Relaxed point defects in W2NCl9 (P21/c)

Each is one defect in a periodic cell, named by the atoms that it adds and removes. Nearby atoms may have rearranged, and its site needn't be the most stable one. Unless it was free, the lattice is the bulk crystal's, which may come from another functional.

One interstitial Co atom (Cl72CoN8W16, charge +3, atomic moments summing to 3.8 μB), loosely relaxed in r2SCAN+rVV10:
97
Lattice="-8.3727 0 8.3905 8.4784 0 8.3786 0 16.7468 0" pbc="T T T"
Cl 0.258 11.545 0.971
Cl 0.462 15.59 1.002
W 0.258 1.451 1.336
N 0.468 3.161 1.325
W 0.423 5.21 1.293
Cl 0.294 7.45 1.363
Cl -1.778 4.951 1.864
Cl -1.841 1.332 1.964
Cl 1.326 0.975 3.258
Cl 1.025 5.062 3.485
Cl 1.674 13.56 3.577
Cl 1.655 9.463 3.777
Cl -1.648 7.207 4.604
Cl -1.596 3.265 4.806
Cl -0.984 11.699 4.92
Cl -1.134 15.549 5.017
Cl -3.883 9.625 5.13
Cl -3.98 13.537 5.082
Cl 4.492 13.413 5.172
W -3.808 3.444 5.297
Cl 4.535 9.588 5.278
N -3.767 5.242 5.368
W -3.786 7.072 5.369
W 4.569 3.137 5.508
Cl 4.474 0.854 5.56
N 4.651 5.086 5.58
W 4.667 6.825 5.582
Cl -3.704 0.943 5.744
Cl -5.973 7.168 5.995
Cl -5.928 3.31 6.092
Cl 2.352 3.3 6.072
Cl 2.477 7.119 6.182
Cl 1.81 11.75 6.5
Cl 1.772 15.474 6.54
Cl -6.514 11.635 6.566
Cl -0.227 9.195 6.947
W -0.361 11.442 7.098
W -0.382 15.191 7.122
N -0.445 13.482 7.186
Cl -0.532 1.259 7.318
Cl -0.217 5.318 7.449
Cl -3.114 7.433 7.479
Cl 5.2 3.2 7.718
Cl -3.095 3.411 7.664
Cl 5.356 7.222 7.709
Cl -2.551 11.457 7.727
Cl 5.943 11.547 7.769
Cl -2.681 15.514 7.915
Cl 6.081 15.676 7.912
Co -3.232 1.089 8.009
Cl -5.194 1.039 8.846
Cl 2.409 1.269 8.776
Cl 2.558 5.095 9.043
Cl 3.206 9.626 9.043
Cl -5.755 5.175 9.069
Cl 3.306 13.563 9.063
Cl -5.13 13.341 9.165
Cl -5.265 9.379 9.261
Cl 0.246 11.509 9.292
Cl 0.182 15.545 9.412
W 0.342 1.579 9.596
N 0.299 3.294 9.571
W 0.374 5.328 9.658
Cl 0.465 7.571 9.792
Cl -2.011 1.29 10.108
Cl -1.821 5.231 10.252
Cl 6.074 9.606 10.67
Cl -2.301 13.248 10.728
Cl 6.111 13.62 10.678
Cl -2.39 9.515 10.77
W 3.876 9.985 11.157
N 3.919 11.705 11.216
W 3.905 13.696 11.262
Cl -4.313 15.749 11.279
Cl 3.875 15.984 11.258
W -4.581 9.778 11.397
N -4.593 11.513 11.394
W -4.492 13.466 11.36
Cl 3.968 7.123 11.498
Cl 4.018 3.109 11.57
Cl -4.386 3.287 11.689
Cl -4.443 7.021 11.693
Cl 0.844 1.229 11.75
Cl 0.975 5.019 11.842
Cl 1.71 13.561 11.875
Cl 1.783 9.681 12.021
Cl -1.578 7.108 13.175
Cl -1.599 3.132 13.264
Cl -0.93 15.51 13.35
Cl -0.854 11.677 13.355
Cl 1.98 15.446 14.889
Cl -0.196 9.205 15.424
W -0.236 11.465 15.539
W -0.22 15.189 15.465
N -0.256 13.476 15.569
Cl 0.123 1.331 15.802
Cl -0.068 5.042 15.866

One interstitial Co atom (Cl72CoN8W16, charge +1, atomic moments summing to 3.8 μB), loosely relaxed in r2SCAN+rVV10:
97
Lattice="-8.3727 0 8.3905 8.4784 0 8.3786 0 16.7468 0" pbc="T T T"
Cl 0.223 11.583 0.968
Cl 0.342 15.47 1.027
W 0.484 1.498 1.285
N 0.51 3.229 1.273
W 0.395 5.206 1.273
Cl 0.259 7.477 1.37
Cl -1.701 1.245 1.903
Cl -1.807 4.978 1.858
Cl 1.168 1.081 3.418
Cl 1.002 5.073 3.476
Cl 1.661 13.551 3.569
Cl 1.667 9.527 3.739
Cl -1.664 7.216 4.62
Cl -1.609 3.225 4.832
Cl -0.966 11.655 4.942
Cl -1.048 15.506 5.014
Cl 4.479 13.466 5.146
Cl -3.992 13.561 5.147
Cl 4.54 9.62 5.232
Cl -3.897 9.664 5.194
W -3.837 3.37 5.326
N -3.815 5.204 5.348
W -3.801 6.993 5.407
W 4.587 3.153 5.477
N 4.657 5.112 5.504
W 4.666 6.847 5.518
Cl 4.49 0.871 5.554
Cl -3.756 0.854 5.705
Cl -5.987 7.201 6.028
Cl -5.969 3.247 6.106
Cl 2.375 3.328 6.068
Cl 2.471 7.133 6.121
Cl 1.846 11.636 6.526
Cl 1.866 15.433 6.532
Cl -0.276 9.154 6.998
W -0.343 11.398 7.122
W -0.294 15.136 7.11
N -0.356 13.429 7.179
Cl -0.336 1.259 7.282
Cl -0.173 5.266 7.468
Cl 5.344 7.24 7.649
Cl -3.098 7.314 7.559
Co -2.684 1.099 7.716
Cl -3.142 3.346 7.72
Cl 5.225 3.257 7.673
Cl -2.533 11.493 7.748
Cl 5.891 11.547 7.769
Cl -2.555 15.48 7.91
Cl 5.941 15.588 7.925
Cl 2.504 1.251 8.808
Cl -5.728 1.148 8.903
Cl -5.775 5.263 9.04
Cl 2.608 5.138 9.062
Cl 3.198 9.602 9.128
Cl -5.137 13.388 9.135
Cl 3.271 13.477 9.116
Cl -5.258 9.439 9.218
Cl 0.258 11.488 9.322
Cl 0.289 15.515 9.396
W 0.435 1.562 9.64
N 0.393 3.276 9.608
W 0.418 5.306 9.675
Cl 0.456 7.555 9.815
Cl -1.898 1.262 10.056
Cl -1.783 5.171 10.251
Cl -2.376 9.559 10.738
Cl 6.064 9.664 10.705
Cl -2.3 13.353 10.725
Cl 6.089 13.543 10.729
Cl -4.405 15.812 11.235
Cl 3.88 15.929 11.241
W -4.573 9.835 11.345
W 3.863 9.941 11.268
N -4.574 11.571 11.35
N 3.874 11.674 11.315
W -4.507 13.53 11.331
W 3.883 13.642 11.32
Cl 4.014 3.046 11.543
Cl 3.943 7.194 11.488
Cl -4.443 7.069 11.633
Cl -4.395 3.262 11.663
Cl 0.939 1.196 11.781
Cl 1.015 5.013 11.858
Cl 1.679 13.567 11.938
Cl 1.731 9.669 12.067
Cl -1.574 7.145 13.123
Cl -1.587 3.147 13.217
Cl -0.902 11.691 13.335
Cl -1.01 15.601 13.396
Cl 1.925 11.681 14.931
Cl 1.883 15.488 14.898
Cl -0.221 9.247 15.42
W -0.279 11.521 15.53
W -0.306 15.224 15.531
N -0.326 13.494 15.554
Cl -0.131 1.274 15.785
Cl -0.1 5.097 15.835

One interstitial Co atom (Cl72CoN8W16, charge -1), loosely relaxed in r2SCAN+rVV10:
97
Lattice="-8.3727 0 8.3905 8.4784 0 8.3786 0 16.7468 0" pbc="T T T"
Cl 0.238 11.564 0.934
Cl 0.436 15.489 1.019
W 0.428 5.135 1.235
Cl 0.407 7.448 1.237
W 0.466 1.456 1.319
N 0.496 3.207 1.34
Cl -1.79 5.077 1.815
Cl -1.778 1.198 1.875
Cl -2.331 13.479 2.352
Cl 1.039 5.151 3.452
Cl 0.866 1.029 3.635
Cl 1.631 13.596 3.599
Cl 1.697 9.654 3.718
Cl -1.685 7.141 4.658
Cl -1.579 3.342 4.792
Cl -0.929 11.646 4.947
Cl -1.091 15.472 4.994
Cl -3.872 9.665 5.126
Cl -3.964 13.443 5.129
Cl 4.471 13.648 5.222
N 4.529 5.01 5.275
Cl 4.557 9.591 5.259
W -3.775 3.181 5.411
N -3.844 5.15 5.425
W 4.586 6.74 5.359
W -3.828 6.882 5.429
Cl -3.686 0.904 5.512
W 4.516 3.045 5.467
Cl 4.554 0.763 5.772
Cl -5.985 3.183 6.009
Cl 2.3 3.211 6.029
Cl 2.408 7.094 5.991
Cl -6.526 11.512 6.541
Cl 1.781 15.488 6.519
Cl 1.89 11.663 6.558
Cl -0.233 9.197 7.03
W -0.314 11.479 7.149
W -0.403 15.174 7.137
N -0.378 13.442 7.182
Cl -0.317 1.211 7.321
Cl -0.236 5.231 7.431
Cl 5.27 7.009 7.522
Cl -3.166 3.352 7.615
Cl 5.179 3.378 7.629
Cl -3.154 7.289 7.561
Cl 5.915 11.724 7.734
Cl -2.52 11.482 7.777
Cl 6.049 15.436 7.939
Cl -2.544 15.482 7.896
Cl 2.556 1.195 8.842
Cl -5.698 1.254 8.75
Cl -5.727 5.131 8.997
Cl 2.562 5.187 9.005
Cl 3.215 9.464 9.096
Cl 3.313 13.508 9.095
Cl -5.176 9.644 9.229
Cl -5.118 13.508 9.164
Cl 0.282 11.537 9.361
Cl 0.33 15.47 9.406
W 0.418 1.506 9.595
N 0.397 3.237 9.555
W 0.363 5.206 9.641
Cl 0.322 7.48 9.826
Cl -1.777 1.201 10.195
Cl -1.845 5.041 10.231
Cl 6.083 9.559 10.631
Cl -2.322 9.643 10.784
Cl -2.296 13.617 10.773
Co -5.691 1.002 10.871
W 3.892 9.887 11.223
N 3.911 11.621 11.225
W 3.932 13.586 11.298
Cl 3.959 15.867 11.261
W -4.519 9.962 11.388
N -4.492 11.698 11.443
W -4.518 13.637 11.386
Cl -4.519 15.994 11.355
Cl 3.94 7.115 11.52
Cl -4.482 7.164 11.494
Cl -4.543 2.847 11.597
Cl 4.092 3.221 11.586
Cl 1.087 1.186 11.743
Cl 0.988 4.958 11.833
Cl 1.731 13.518 11.932
Cl 1.749 9.639 12.005
Cl -1.629 7.039 13.026
Cl -1.68 3.063 13.126
Cl -0.875 11.743 13.299
Cl -0.929 15.629 13.39
Cl 2.459 7.221 14.396
Cl 1.982 15.574 14.876
Cl -0.407 9.264 15.39
W -0.264 11.537 15.495
N -0.166 13.505 15.501
W -0.204 15.239 15.502
Cl -0.169 1.256 15.797
Cl -0.071 5.021 15.793

One interstitial Co atom (Cl72CoN8W16, atomic moments summing to 3 μB), loosely relaxed in r2SCAN+rVV10:
97
Lattice="-8.3727 0 8.3905 8.4784 0 8.3786 0 16.7468 0" pbc="T T T"
Cl 0.221 11.588 0.956
Cl 0.312 15.473 1.029
W 0.429 1.511 1.295
N 0.443 3.243 1.277
W 0.365 5.217 1.266
Cl 0.262 7.494 1.35
Cl -1.758 1.236 1.896
Cl -1.837 5.028 1.854
Cl 1.093 1.11 3.437
Cl 0.984 5.095 3.464
Cl 1.665 13.495 3.557
Cl 1.679 9.554 3.72
Cl -1.683 7.214 4.643
Cl -1.577 3.321 4.862
Cl -0.934 11.604 4.959
Cl -0.995 15.394 4.976
Cl 4.489 13.486 5.132
Cl 4.55 9.628 5.222
Cl -3.894 9.678 5.205
Cl -3.977 13.527 5.169
W -3.799 3.357 5.41
N -3.837 5.21 5.376
W -3.822 6.984 5.422
W 4.558 3.15 5.46
N 4.647 5.117 5.466
W 4.664 6.848 5.497
Cl 4.443 0.871 5.562
Cl -3.632 0.897 5.842
Cl -6.012 7.224 6.03
Cl 2.357 3.359 6.05
Cl 2.472 7.144 6.106
Cl -5.94 3.23 6.158
Cl 1.89 11.572 6.543
Cl 1.919 15.353 6.52
Cl -0.249 9.115 7.034
Cl -0.217 1.174 7.116
W -0.304 11.364 7.142
W -0.258 15.085 7.092
N -0.306 13.373 7.187
Cl -0.196 5.418 7.436
Cl 5.203 3.277 7.65
Cl 5.335 7.215 7.637
Cl -3.128 7.311 7.573
Cl -3.083 3.456 7.761
Cl -2.5 11.454 7.764
Cl 5.888 11.576 7.766
Co -2.415 1.187 7.861
Cl -2.464 15.437 7.884
Cl 5.929 15.565 7.907
Cl -5.792 1.181 8.929
Cl 2.504 1.334 8.879
Cl 2.585 5.061 9.048
Cl -5.807 5.24 9.031
Cl 3.219 9.591 9.143
Cl -5.119 13.384 9.117
Cl 3.278 13.488 9.14
Cl -5.248 9.476 9.201
Cl 0.289 11.455 9.345
Cl 0.349 15.523 9.363
W 0.304 1.562 9.506
N 0.214 3.295 9.46
W 0.386 5.246 9.647
Cl 0.517 7.524 9.865
Cl -1.986 1.122 10.13
Cl -1.819 5.287 10.257
Cl -2.365 9.543 10.721
Cl 6.079 9.652 10.716
Cl -2.295 13.41 10.715
Cl 6.097 13.532 10.732
Cl -4.484 15.818 11.231
W -4.554 9.842 11.332
W 3.874 9.939 11.285
N -4.541 11.578 11.341
N 3.892 11.672 11.329
W -4.502 13.537 11.319
W 3.891 13.643 11.343
Cl 3.893 15.918 11.315
Cl 3.926 7.201 11.503
Cl 4.052 2.996 11.636
Cl -4.42 3.245 11.642
Cl -4.456 7.094 11.611
Cl 0.883 1.268 11.691
Cl 1.001 4.9 11.825
Cl 1.686 13.548 11.955
Cl 1.735 9.689 12.073
Cl -1.577 7.154 13.108
Cl -1.624 3.124 13.194
Cl -0.908 11.699 13.322
Cl -0.998 15.618 13.387
Cl 1.92 11.673 14.922
Cl 1.878 15.527 14.909
Cl -0.247 9.26 15.408
W -0.286 11.538 15.519
N -0.317 13.506 15.535
W -0.311 15.239 15.518
Cl -0.176 1.278 15.787
Cl -0.122 5.108 15.826

One interstitial Co atom (Cl72CoN8W16, charge +2, atomic moments summing to 2.9 μB), loosely relaxed in r2SCAN+rVV10:
97
Lattice="-8.3727 0 8.3905 8.4784 0 8.3786 0 16.7468 0" pbc="T T T"
Cl 0.239 11.577 0.971
Cl 0.412 15.488 1.002
W 0.565 1.487 1.255
N 0.592 3.219 1.258
W 0.421 5.196 1.276
Cl 0.24 7.459 1.385
Cl -1.619 1.263 1.883
Cl -1.778 4.908 1.856
Cl 1.255 1.05 3.376
Cl 1.02 5.066 3.477
Cl 1.671 13.556 3.576
Cl 1.661 9.507 3.76
Cl -1.654 7.172 4.617
Cl -1.627 3.215 4.813
Cl -0.974 11.688 4.931
Cl -1.114 15.537 5.036
Cl -3.994 13.546 5.118
Cl -3.889 9.607 5.167
Cl 4.485 13.465 5.155
W -3.841 3.363 5.317
Cl 4.542 9.61 5.259
N -3.784 5.189 5.379
W -3.794 6.995 5.38
Cl 4.489 0.864 5.53
W 4.576 3.148 5.491
N 4.644 5.104 5.557
W 4.664 6.84 5.561
Cl -3.815 0.923 5.743
Cl -5.99 3.321 6.045
Cl -5.981 7.144 5.997
Cl 2.362 3.305 6.072
Cl 2.47 7.142 6.164
Cl 1.833 11.7 6.513
Cl -6.536 11.667 6.556
Cl 1.809 15.466 6.557
Cl -0.244 9.179 6.952
W -0.347 11.427 7.107
W -0.349 15.169 7.127
N -0.399 13.46 7.19
Cl -0.439 1.276 7.31
Cl -0.204 5.269 7.455
Cl -3.122 7.365 7.496
Cl 5.215 3.208 7.691
Cl -3.175 3.415 7.676
Cl 5.354 7.239 7.689
Cl -2.536 11.473 7.737
Cl 5.912 11.551 7.772
Co -2.838 1.077 7.879
Cl -2.632 15.48 7.927
Cl 6.001 15.623 7.922
Cl 2.448 1.246 8.802
Cl -5.613 1.155 8.862
Cl 2.576 5.122 9.043
Cl -5.753 5.303 9.036
Cl 3.204 9.604 9.095
Cl 3.284 13.517 9.096
Cl -5.262 9.419 9.244
Cl -5.132 13.345 9.151
Cl 0.256 11.483 9.305
Cl 0.215 15.539 9.42
W 0.385 1.569 9.634
N 0.352 3.284 9.606
W 0.386 5.319 9.659
Cl 0.437 7.564 9.784
Cl -1.959 1.294 10.11
Cl -1.805 5.186 10.256
Cl 6.067 9.622 10.7
Cl -2.299 13.307 10.73
Cl 6.091 13.58 10.703
Cl -2.383 9.535 10.753
W 3.869 9.965 11.217
Cl -4.373 15.785 11.22
N 3.892 11.686 11.274
W -4.498 13.512 11.342
W 3.889 13.678 11.295
Cl 3.883 15.959 11.26
W -4.576 9.814 11.379
N -4.576 11.547 11.379
Cl 3.975 7.111 11.503
Cl 4.043 3.055 11.564
Cl -4.398 3.294 11.678
Cl -4.449 7.049 11.675
Cl 0.892 1.209 11.783
Cl 0.998 5.045 11.844
Cl 1.692 13.563 11.908
Cl 1.764 9.642 12.056
Cl -1.595 3.165 13.237
Cl -1.58 7.123 13.154
Cl -0.886 11.681 13.344
Cl -0.979 15.569 13.382
Cl 1.922 15.467 14.866
Cl -0.202 9.238 15.429
W -0.261 11.509 15.535
W -0.264 15.216 15.511
N -0.296 13.489 15.557
Cl -0.045 1.289 15.761
Cl -0.094 5.092 15.846
